Relaxed surfaces of AgAl2O4 (P21/m)

Miller indices refer to the conventional cell with roughly a = 18.3 Å, b = 2.9 Å, c = 5.6 Å, beta = 96.9°. A slab's termination, or an adsorbate's site, needn't be the most stable one. Unless it was free, the lattice is the bulk crystal's, which may come from another functional.

A (100) slab (4 Ag, 8 Al and 16 O atoms), relaxed in r2SCAN:
28
Lattice="2.9372 0 0 0 5.6464 0 0 0 31.5242" pbc="T T F"
O 2.203 3.287 7.286
Ag 0.734 2.332 8.239
Ag 2.203 5.028 8.388
O 2.203 1.304 9.143
O 0.734 0.103 11.024
O 0.734 2.648 10.998
Al 2.203 1.382 11.13
Al 0.734 4.189 11.885
O 2.203 4.17 12.856
O 2.203 1.401 12.992
Al 0.734 1.369 13.96
Al 2.203 4.278 14.718
O 0.734 5.452 14.762
O 0.734 2.912 14.883
O 2.203 4.099 16.641
O 2.203 1.56 16.762
Al 0.734 2.734 16.807
Al 2.203 5.642 17.564
O 0.734 5.611 18.533
O 0.734 2.842 18.668
Al 2.203 2.822 19.639
Al 0.734 5.629 20.394
O 2.203 1.262 20.5
O 2.203 4.364 20.526
O 0.734 0.061 22.382
Ag 0.734 1.983 23.136
Ag 2.203 4.679 23.285
O 0.734 3.725 24.238

A (201) slab (12 Ag, 24 Al and 48 O atoms), relaxed in r2SCAN:
84
Lattice="2.9372 0 0 0 22.5872 0 0 0 26.9952" pbc="T T F"
O 2.203 5.851 7.37
O 2.203 10.273 7.49
O 0.734 21.38 7.455
Ag 0.734 11.583 7.618
Al 0.734 6.58 7.879
O 2.203 12.969 7.886
O 0.734 3.574 8.048
Al 2.203 22.113 7.988
Ag 0.734 14.762 8.139
O 2.203 19.084 8.136
O 2.203 1.227 8.222
O 0.734 8.274 8.175
Al 2.203 4.405 8.684
Al 0.734 19.914 8.695
Al 0.734 2.059 9.017
Al 2.203 9.126 9.019
O 0.734 5.605 9.522
O 2.203 21.174 9.63
O 0.734 16.076 9.735
O 0.734 10.078 9.934
Ag 2.203 17.439 9.854
O 2.203 3.071 10.07
Ag 2.203 12.994 10.171
O 2.203 7.735 10.28
O 0.734 18.792 10.286
O 0.734 0.737 10.353
Al 0.734 6.916 10.735
Al 2.203 22.508 10.832
Al 0.734 10.216 11.701
Al 2.203 3.135 11.83
O 2.203 14.015 12.094
O 2.203 9.44 12.305
Ag 0.734 15.377 12.348
Ag 0.734 19.072 12.322
O 0.734 2.368 12.445
O 0.734 11.86 12.362
O 2.203 4.776 12.494
O 0.734 7.06 12.515
O 2.203 16.754 12.598
O 2.203 22.584 12.607
Al 2.203 12.58 13.44
Al 0.734 5.42 13.5
Al 2.203 8.013 13.495
Al 0.734 0.852 13.555
O 0.734 13.435 14.388
O 0.734 19.265 14.397
O 2.203 6.373 14.481
O 0.734 8.657 14.501
O 2.203 1.572 14.633
O 2.203 11.064 14.551
Ag 2.203 20.643 14.648
O 0.734 3.993 14.69
Ag 2.203 16.948 14.673
O 0.734 22.005 14.902
Al 0.734 10.297 15.165
Al 2.203 3.217 15.294
Al 0.734 13.512 16.163
Al 2.203 6.517 16.26
O 2.203 12.696 16.643
O 0.734 5.698 16.715
O 2.203 17.228 16.709
Ag 0.734 0.438 16.824
O 0.734 10.362 16.925
O 2.203 3.355 17.061
Ag 0.734 18.581 17.141
O 2.203 19.944 17.261
O 0.734 14.846 17.366
O 2.203 7.828 17.473
Al 0.734 4.307 17.976
Al 2.203 11.374 17.978
Al 0.734 9.028 18.312
Al 2.203 16.106 18.301
O 2.203 5.158 18.82
O 0.734 12.206 18.773
O 2.203 9.859 18.947
O 0.734 16.936 18.859
Ag 2.203 21.258 18.857
Al 0.734 13.907 19.007
O 0.734 0.464 19.109
Al 2.203 6.852 19.116
Ag 2.203 1.849 19.378
O 0.734 3.16 19.505
O 2.203 14.639 19.54
O 0.734 7.582 19.625

A (21-1) slab (20 Ag, 40 Al and 80 O atoms), relaxed in r2SCAN:
140
Lattice="6.3647 0 0 1.7545 18.643 0 0 0 26.9721" pbc="T T F"
O 6.394 15.407 7.224
O 5.111 8.137 7.313
O 2.177 13.831 7.299
Ag 5.384 10.23 7.523
O 4.064 16.82 7.517
Ag 2.526 11.767 7.67
Al 3.423 15.007 7.827
O 0.903 0.774 7.92
O 6.492 12.042 7.909
O 5.168 2.808 8.007
Ag 3.28 7.355 7.961
Al 6.744 13.891 8.002
Al 5.775 16.706 8.183
O 1.361 6.692 8.296
Al 2.632 17.615 8.426
O 7.095 17.978 8.359
Al 5.419 1.175 8.545
Al 2.166 1.743 8.542
O 3.357 5.125 8.522
O 4.717 14.064 8.571
O 2.313 15.894 8.87
Al 4.77 4.157 9.027
Ag 6.117 7.735 8.998
O 3.593 1.108 9.226
Al 1.641 5.115 9.194
O 1.86 10.229 9.187
O 1.54 3.161 9.302
O 6.164 5.091 9.66
O 4.596 8.839 9.788
O 6.975 14.059 9.83
Ag 6.731 11.38 9.855
O 5.28 16.268 9.879
Ag 3.558 11.049 10.075
O 3.061 18.052 10.184
Al 1.924 15.113 10.347
O 5.897 1.347 10.39
Al 5.156 14.38 10.376
O 4.092 3.484 10.59
O 5.103 12.378 10.648
Al 0.86 2.532 10.854
O 1.999 5.456 10.934
Al 3.986 1.695 11.009
O 6.582 7.421 10.99
Al 4.556 17.42 10.97
O 3.385 14.494 11.102
Al 7.823 18.188 11.11
O 7.625 16.398 11.352
Al 6.553 5.551 11.546
O 5.926 18.495 11.517
O 2.246 1.819 11.689
Al 3.447 4.745 11.653
Ag 4.954 8.431 11.698
Ag 1.82 8.58 11.661
O 6.912 10.767 11.815
O 6.512 3.691 11.921
O 4.778 5.759 12.207
O 5.627 14.676 12.236
O 3.47 9.64 12.405
O 3.889 16.785 12.478
Ag 2.133 11.935 12.564
Ag 5.399 11.911 12.599
O 0.045 0.018 12.793
Al 6.972 15.668 12.82
O 4.503 1.947 12.921
Al 3.835 14.912 12.907
O 2.768 4.063 13.14
O 3.793 12.976 13.303
Al 5.847 3.043 13.396
O 0.656 6 13.354
Al 4.67 0.099 13.491
Al 2.638 2.262 13.482
O 2.042 15.004 13.618
Al 3.215 17.962 13.576
O 5.269 8.028 13.669
O 6.294 16.941 13.832
O 2.804 0.414 14.051
Al 5.227 6.093 14.065
O 0.898 2.343 14.179
Al 2.09 5.336 14.152
Ag 3.663 9.093 14.373
Ag 6.929 9.069 14.408
O 5.173 4.219 14.494
O 5.592 11.364 14.567
O 3.435 6.328 14.736
O 4.284 15.246 14.765
O 2.55 17.313 15.051
O 2.15 10.237 15.157
O 5.061 0.542 15.283
Ag 7.242 12.425 15.311
Ag 4.108 12.573 15.274
Al 5.615 16.259 15.319
Al 2.509 15.454 15.427
O 3.136 2.51 15.456
O 1.437 4.607 15.62
Al 1.238 2.816 15.862
O 5.677 6.511 15.87
Al 3.321 0.666 15.963
Al 4.506 3.584 16.002
O 2.48 13.583 15.982
O 7.063 15.548 16.038
Al 1.837 18.472 16.118
O 3.959 8.627 16.324
O 4.97 17.52 16.382
O 1.41 1.014 16.582
Al 0.773 5.892 16.625
Al 3.906 6.625 16.596
O 6.001 2.953 16.788
Ag 5.504 9.956 16.897
O 3.782 4.736 17.093
O 2.087 6.946 17.142
Ag 2.331 9.624 17.117
O 4.466 12.165 17.184
O 2.898 15.913 17.312
O 3.715 1.253 17.746
O 7.522 17.844 17.67
O 7.202 10.775 17.785
Al 7.421 15.89 17.778
Al 4.292 16.847 17.945
Ag 2.945 13.269 17.974
O 6.749 5.11 18.102
Al 5.141 0.619 18.43
Al 1.889 1.187 18.427
O 4.345 6.94 18.401
Al 6.43 3.389 18.546
O 5.705 15.879 18.45
O 1.967 3.027 18.613
O 7.701 14.312 18.677
Al 3.287 4.299 18.789
Al 2.318 7.114 18.97
Ag 5.782 13.649 19.012
O 3.894 18.196 18.965
O 6.405 1.587 19.052
Al 5.639 5.997 19.145
O 2.57 8.962 19.063
Ag 6.536 9.237 19.302
Ag 3.677 10.774 19.449
O 4.998 4.185 19.455
O 2.668 5.597 19.749
O 6.885 7.173 19.674
O 3.951 12.867 19.66

A (101) slab (12 Ag, 24 Al and 48 O atoms), relaxed in r2SCAN with the first 34 atoms held:
84
Lattice="2.9372 0 0 0 19.7576 0 0 0 29.8229" pbc="T T F"
O 2.203 6.167 11.885
Al 0.734 5.265 12.238
O 0.734 8.492 12.244
Al 2.203 1.412 12.396
O 2.203 17.942 12.389
O 0.734 0.509 12.748
O 0.734 14.213 13.327
Ag 2.203 11.91 13.389
O 2.203 2.765 13.517
Al 0.734 18.564 13.502
Ag 2.203 15.532 13.765
O 0.734 5.025 14.02
Al 0.734 8.285 14.01
O 0.734 16.778 14.347
O 2.203 7.384 14.375
Al 0.734 3.186 14.614
O 2.203 18.972 14.716
O 0.734 9.688 15.107
Al 2.203 5.715 15.209
O 0.734 1.518 15.448
O 2.203 11.881 15.476
Al 2.203 0.617 15.813
O 2.203 3.877 15.803
Ag 0.734 13.127 16.058
O 0.734 6.137 16.305
Al 2.203 10.095 16.321
Ag 0.734 16.749 16.434
O 2.203 14.447 16.496
O 2.203 8.393 17.074
Al 0.734 7.49 17.427
O 0.734 10.717 17.434
O 2.203 0.41 17.579
Al 2.203 3.637 17.585
O 0.734 2.735 17.938
O 0.734 17.841 7.173
O 2.203 15.464 7.265
O 0.734 12.033 7.615
Al 2.203 18.449 7.842
Ag 2.203 10.283 8.021
Al 0.734 16.109 8.028
Ag 2.203 13.297 8.26
O 2.203 0.323 8.414
O 0.734 2.681 8.801
O 2.203 5.093 8.761
O 0.734 14.462 9.142
O 2.203 17.12 9.23
Al 0.734 0.97 9.376
Al 0.734 5.686 9.442
Al 2.203 3.34 9.622
O 0.734 7.323 10.016
O 2.203 9.576 10.16
O 0.734 19.113 10.337
O 2.203 1.725 10.655
Al 2.203 18.221 10.655
O 0.734 4.277 10.755
Ag 0.734 10.818 10.788
Al 2.203 7.893 11.12
Ag 0.734 14.315 11.207
O 2.203 12.121 11.289
O 0.734 16.538 18.534
Ag 2.203 14.344 18.616
Al 0.734 1.008 18.703
Ag 2.203 17.841 19.034
O 2.203 4.625 19.068
O 0.734 7.177 19.168
Al 0.734 10.439 19.168
O 2.203 9.546 19.486
O 0.734 19.083 19.662
O 2.203 1.579 19.807
Al 0.734 5.561 20.201
Al 2.203 3.216 20.381
Al 2.203 7.931 20.447
O 0.734 11.539 20.593
O 2.203 14.197 20.681
O 2.203 6.221 21.022
O 0.734 3.809 21.062
O 0.734 8.579 21.409
Ag 0.734 15.363 21.562
Al 2.203 12.551 21.795
Ag 0.734 18.377 21.802
Al 0.734 10.21 21.981
O 2.203 16.626 22.208
O 0.734 13.195 22.558
O 2.203 10.818 22.65

A (101) slab (16 Ag, 32 Al and 64 O atoms), relaxed in r2SCAN with the first 32 atoms held:
112
Lattice="2.9372 0 0 0 19.7576 0 0 0 35.0123" pbc="T T F"
Al 0.734 3.186 14.614
O 2.203 18.972 14.716
O 0.734 9.688 15.107
Al 2.203 5.715 15.209
O 0.734 1.518 15.448
O 2.203 11.881 15.476
Al 2.203 0.617 15.813
O 2.203 3.877 15.803
Ag 0.734 13.127 16.058
O 0.734 6.137 16.305
Al 2.203 10.095 16.321
Ag 0.734 16.749 16.434
O 2.203 14.447 16.496
O 2.203 8.393 17.074
Al 0.734 7.49 17.427
O 0.734 10.717 17.434
O 2.203 0.41 17.579
Al 2.203 3.637 17.585
O 0.734 2.735 17.938
O 0.734 16.438 18.516
Ag 2.203 14.135 18.579
Al 0.734 1.032 18.692
O 2.203 4.991 18.707
Ag 2.203 17.758 18.954
O 0.734 7.25 19.209
Al 0.734 10.511 19.199
O 0.734 19.004 19.537
O 2.203 9.609 19.565
Al 0.734 5.412 19.804
O 2.203 1.439 19.905
O 0.734 11.913 20.296
Al 2.203 7.941 20.398
O 2.203 15.514 7.21
O 0.734 17.882 7.168
O 0.734 12.071 7.461
Al 2.203 18.481 7.847
Ag 2.203 10.362 8.035
Al 0.734 16.143 7.987
Ag 2.203 13.32 8.139
O 2.203 0.345 8.433
O 0.734 2.703 8.835
O 2.203 5.113 8.77
O 0.734 14.463 9.045
O 2.203 17.13 9.218
Al 0.734 0.986 9.402
Al 0.734 5.697 9.455
Al 2.203 3.361 9.654
O 0.734 7.32 10.065
O 2.203 9.568 10.14
O 0.734 19.112 10.355
O 2.203 1.721 10.669
Al 2.203 18.213 10.665
O 0.734 4.32 10.776
Ag 0.734 10.809 10.768
Ag 0.734 14.298 11.099
Al 2.203 7.905 11.154
O 2.203 12.109 11.266
O 2.203 6.207 11.978
Al 0.734 5.304 12.271
O 0.734 8.554 12.26
Al 2.203 1.388 12.405
O 2.203 17.907 12.399
O 0.734 0.497 12.793
O 0.734 14.198 13.196
Ag 2.203 11.857 13.371
O 2.203 2.799 13.476
Al 0.734 18.533 13.533
Ag 2.203 15.502 13.696
O 0.734 5.013 14.028
Al 0.734 8.298 14.018
O 0.734 16.738 14.343
O 2.203 7.385 14.382
O 0.734 3.742 20.631
O 2.203 14.147 20.669
Al 2.203 2.829 20.994
O 2.203 6.114 20.984
Ag 0.734 15.383 21.316
O 0.734 8.328 21.537
Al 2.203 12.352 21.479
Ag 0.734 19.028 21.641
O 2.203 16.687 21.817
O 2.203 10.631 22.22
Al 0.734 9.74 22.608
O 0.734 12.978 22.613
Al 2.203 5.823 22.741
O 2.203 2.573 22.752
O 0.734 4.92 23.035
O 0.734 18.776 23.746
Al 0.734 3.222 23.858
Ag 2.203 16.587 23.913
Ag 2.203 0.318 24.244
O 2.203 6.807 24.236
O 0.734 9.406 24.343
Al 0.734 12.672 24.347
O 2.203 11.772 24.657
O 0.734 1.56 24.872
O 2.203 3.807 24.947
Al 0.734 7.766 25.358
Al 2.203 5.43 25.557
Al 2.203 10.141 25.611
O 0.734 13.755 25.794
O 2.203 16.422 25.968
O 0.734 6.015 26.242
O 2.203 8.425 26.177
O 0.734 10.782 26.579
Ag 0.734 17.565 26.874
Ag 0.734 0.765 26.977
Al 2.203 14.742 27.025
Al 0.734 12.404 27.165
O 2.203 18.814 27.552
O 2.203 13.003 27.844
O 0.734 15.371 27.802

A (110) slab (16 Ag, 32 Al and 64 O atoms), relaxed in r2SCAN:
112
Lattice="5.6464 0 0 -2.1408 18.3943 0 0 0 26.061" pbc="T T F"
O 1.285 4.336 7.259
O 0.74 13.513 7.45
O 2.819 18.077 7.398
Ag 0.774 6.202 7.593
O -0.174 16.853 7.851
O 3.375 8.831 8.024
Al 0.222 15.043 7.957
Ag -0.477 9.765 8.083
O 1.324 10.79 8.136
Al 0.064 1.068 8.153
Al 1.497 17.397 8.235
O 1.675 1.984 8.442
O 4.645 2.339 8.506
Al 1.236 12.46 8.715
O 1.686 15.661 8.836
Al 1.858 3.811 8.869
O 2.286 5.793 8.947
O 0.311 7.782 9.009
O -1.228 14.872 8.977
Ag 4.077 6.814 9.116
Al -1.247 16.652 9.436
Ag 2.393 9.733 9.452
O 0.632 0.077 9.691
O 1.411 18.382 9.737
Al 2.179 1.06 9.835
O 2.603 12.724 9.897
Al 4.781 3.059 10.042
O 0.044 12.591 10.081
Al -1.471 13.529 10.115
O 3.165 3.744 10.205
O 0.663 3.921 10.278
Ag 1.202 6.628 10.49
Al 1.477 15.687 10.587
O -0.107 16.408 10.826
O 3.028 16.536 10.805
O 3.342 8.623 10.885
Ag -0.484 9.661 11.046
Al 4.89 0.037 11.111
O 1.426 10.551 11.096
O 2.04 1.736 11.424
O 4.895 1.85 11.37
Al 1.389 12.481 11.505
Al 2.019 3.593 11.724
O 1.434 14.364 11.739
O -1.461 14.217 11.756
O 2.155 5.498 11.963
Ag 4.076 6.35 12.057
O 0.253 7.41 12.179
Al -1.345 16.052 12.165
Ag 2.381 9.4 12.496
O -1.552 18.015 12.522
O 1.54 18.133 12.5
Al 2.12 0.538 12.69
O 0.163 12.189 12.924
O 2.706 12.16 12.88
Al 4.903 2.562 13.002
O 3.342 3.391 13.137
Al -1.397 13.018 13.059
O 0.8 3.421 13.181
Al 1.385 15.042 13.371
O 2.917 15.959 13.538
Ag 1.125 6.181 13.565
O -0.175 15.842 13.561
O 3.253 8.17 13.882
Al 2.71 17.922 13.896
Ag -0.57 9.23 14.004
O 1.35 10.082 14.098
O 2.071 1.216 14.322
O 4.967 1.363 14.305
Al 1.487 11.987 14.337
Al 2.117 3.099 14.556
O 1.466 13.844 14.637
O -1.389 13.73 14.691
O 2.08 5.029 14.965
Ag 3.989 5.919 15.015
Al -1.384 15.543 14.95
O 0.163 6.957 15.176
O 1.472 17.567 15.235
O -1.663 17.438 15.256
Al -0.112 18.288 15.474
Ag 2.304 8.952 15.571
O 2.843 11.659 15.783
Al 4.976 2.051 15.946
O 0.34 11.836 15.856
O 3.461 2.989 15.98
Al -1.276 12.521 16.019
O 0.903 2.856 16.164
Al 1.327 14.52 16.226
O -0.046 15.592 16.324
O 2.874 15.503 16.37
Ag 1.113 5.847 16.609
Al 2.612 17.323 16.625
Ag -0.571 8.766 16.945
O 4.734 0.708 17.084
O 3.195 7.798 17.052
O 1.22 9.787 17.114
Al 1.648 11.769 17.192
O -0.321 18.313 17.225
Al 2.27 3.121 17.346
O -1.14 13.241 17.555
O 1.831 13.596 17.619
Al -0.132 16.577 17.826
O 2.182 4.79 17.925
Al 3.441 14.513 17.907
Ag 3.982 5.815 17.978
O 0.131 6.749 18.037
Al 3.283 0.537 18.104
O 1.539 17.122 18.21
Ag 2.732 9.379 18.468
O 2.765 2.068 18.611
O -1.454 15.897 18.662
O 2.221 11.244 18.802
